Relaxed structures: F-43m CdTe(110) on Pm-3m TlBr(110)

3 cells of CdTe(110) on 4 of TlBr(110), with [1-1-2] along [001]; the film is strained by −1.1% and −1.1% in the plane and +1.2% along its normal. The learned potential PET-MAD placed the film on the substrate, for up to three pairs of terminations. DFT then relaxed up to 6 Å on each side of the interface, with the rest of the substrate held and the rest of the film rigid, and the same atoms of each slab alone.

The interface (28 Br, 30 Cd, 30 Te and 28 Tl atoms), relaxed in r2SCAN+rVV10:
116
Lattice="7.9045 0 0 0 11.1787 0 0 0 56" pbc="T T F"
Br 1.959 2.802 7.296
Br 5.911 2.802 7.296
Tl 3.936 5.584 7.291
Tl 7.888 5.584 7.291
Br 1.959 8.392 7.296
Br 5.911 8.392 7.296
Tl 3.936 11.173 7.291
Tl 7.888 11.173 7.291
Br 1.966 0.004 10.033
Br 5.918 0.004 10.033
Tl 3.947 2.797 10.042
Tl 7.899 2.797 10.042
Br 1.966 5.594 10.033
Br 5.918 5.594 10.033
Tl 3.947 8.387 10.042
Tl 7.899 8.387 10.042
Tl 0 0 12.913
Tl 3.952 0 12.913
Br 1.976 2.795 12.913
Br 5.928 2.795 12.913
Tl 0 5.589 12.913
Tl 3.952 5.589 12.913
Br 1.976 8.384 12.913
Br 5.928 8.384 12.913
Br 1.976 0 15.708
Br 5.928 0 15.708
Tl 0 2.795 15.708
Tl 3.952 2.795 15.708
Br 1.976 5.589 15.708
Br 5.928 5.589 15.708
Tl 0 8.384 15.708
Tl 3.952 8.384 15.708
Tl 0 0 18.503
Tl 3.952 0 18.503
Br 1.976 2.795 18.503
Br 5.928 2.795 18.503
Tl 0 5.589 18.503
Tl 3.952 5.589 18.503
Br 1.976 8.384 18.503
Br 5.928 8.384 18.503
Tl 3.937 2.738 21.216
Tl 7.893 8.263 21.22
Br 5.939 5.484 21.258
Br 1.985 5.698 21.284
Tl 4.038 8.473 21.291
Br 2.001 11.105 21.344
Tl 0.108 2.91 21.439
Br 5.961 0.111 21.52
Br 2.114 2.902 23.939
Tl 3.928 5.589 23.936
Br 6.078 8.262 23.867
Tl 0.08 10.903 24.151
Tl 3.717 0.19 24.405
Br 6.085 1.926 25.398
Br 2.475 8.317 25.36
Tl 7.771 6.494 25.77
Te 1.851 1.25 27.305
Te 4.464 5.168 27.292
Te 6.743 9.06 27.414
Cd 4.148 7.942 27.563
Cd 7.034 0.713 27.665
Cd 2.062 3.924 27.897
Te 0.36 5.25 29.712
Cd 0.143 8.122 29.694
Cd 2.886 0.532 29.791
Te 5.534 1.556 29.847
Cd 5.572 4.376 29.763
Te 2.843 8.913 29.837
Cd 6.863 0.597 32.116
Te 1.618 1.509 32.114
Cd 1.593 4.323 32.116
Te 4.253 5.235 32.114
Cd 4.228 8.049 32.116
Te 6.888 8.961 32.114
Cd 2.911 0.597 34.452
Te 5.57 1.509 34.451
Cd 5.545 4.323 34.452
Te 0.301 5.235 34.451
Cd 0.276 8.049 34.452
Te 2.935 8.961 34.451
Cd 6.863 0.597 36.789
Te 1.618 1.509 36.787
Cd 1.593 4.323 36.789
Te 4.253 5.235 36.787
Cd 4.228 8.049 36.789
Te 6.888 8.961 36.787
Cd 2.911 0.597 39.125
Te 5.57 1.509 39.124
Cd 5.545 4.323 39.125
Te 0.301 5.235 39.124
Cd 0.276 8.049 39.125
Te 2.935 8.961 39.124
Cd 6.863 0.597 41.461
Te 1.618 1.509 41.46
Cd 1.593 4.323 41.461
Te 4.253 5.235 41.46
Cd 4.228 8.049 41.461
Te 6.888 8.961 41.46
Cd 2.911 0.597 43.798
Te 5.57 1.509 43.796
Cd 5.545 4.323 43.798
Te 0.301 5.235 43.796
Cd 0.276 8.049 43.798
Te 2.935 8.961 43.796
Te 1.568 1.543 46.078
Te 4.203 5.27 46.078
Te 6.838 8.996 46.078
Cd 6.798 0.642 46.22
Cd 1.528 4.369 46.22
Cd 4.163 8.095 46.22
Cd 3.302 0.324 47.853
Cd 5.937 4.051 47.853
Cd 0.667 7.777 47.853
Te 5.702 1.421 48.679
Te 0.433 5.147 48.679
Te 3.068 8.873 48.679

The strained slab of F-43m CdTe(110) alone (30 Cd and 30 Te atoms), relaxed in r2SCAN+rVV10:
60
Lattice="7.9045 0 0 0 11.1787 0 0 0 34.56" pbc="T T F"
Te 1.757 1.421 6.559
Te 4.391 5.147 6.558
Te 7.026 8.874 6.559
Cd 7.261 0.325 7.385
Cd 1.99 4.051 7.384
Cd 4.626 7.777 7.384
Cd 2.852 0.642 9.016
Cd 5.487 4.368 9.016
Cd 0.218 8.095 9.016
Te 5.526 1.543 9.161
Te 0.256 5.27 9.16
Te 2.891 8.997 9.16
Cd 6.868 0.598 11.439
Te 1.623 1.51 11.438
Cd 1.598 4.324 11.439
Te 4.258 5.236 11.438
Cd 4.233 8.051 11.439
Te 6.893 8.963 11.438
Cd 2.916 0.598 13.776
Te 5.575 1.51 13.774
Cd 5.551 4.324 13.776
Te 0.306 5.236 13.774
Cd 0.281 8.051 13.776
Te 2.94 8.963 13.774
Cd 6.868 0.598 16.112
Te 1.623 1.51 16.111
Cd 1.598 4.324 16.112
Te 4.258 5.236 16.111
Cd 4.233 8.051 16.112
Te 6.893 8.963 16.111
Cd 2.916 0.598 18.448
Te 5.575 1.51 18.447
Cd 5.551 4.324 18.448
Te 0.306 5.236 18.447
Cd 0.281 8.051 18.448
Te 2.94 8.963 18.447
Cd 6.868 0.598 20.785
Te 1.623 1.51 20.783
Cd 1.598 4.324 20.785
Te 4.258 5.236 20.783
Cd 4.233 8.051 20.785
Te 6.893 8.963 20.783
Cd 2.916 0.598 23.121
Te 5.575 1.51 23.12
Cd 5.551 4.324 23.121
Te 0.306 5.236 23.12
Cd 0.281 8.051 23.121
Te 2.94 8.963 23.12
Te 1.573 1.545 25.401
Te 4.208 5.271 25.401
Te 6.843 8.997 25.401
Cd 6.803 0.644 25.544
Cd 1.533 4.37 25.544
Cd 4.168 8.096 25.544
Cd 3.307 0.326 27.177
Cd 5.942 4.052 27.177
Cd 0.672 7.778 27.177
Te 5.707 1.422 28.002
Te 0.438 5.148 28.002
Te 3.073 8.874 28.002
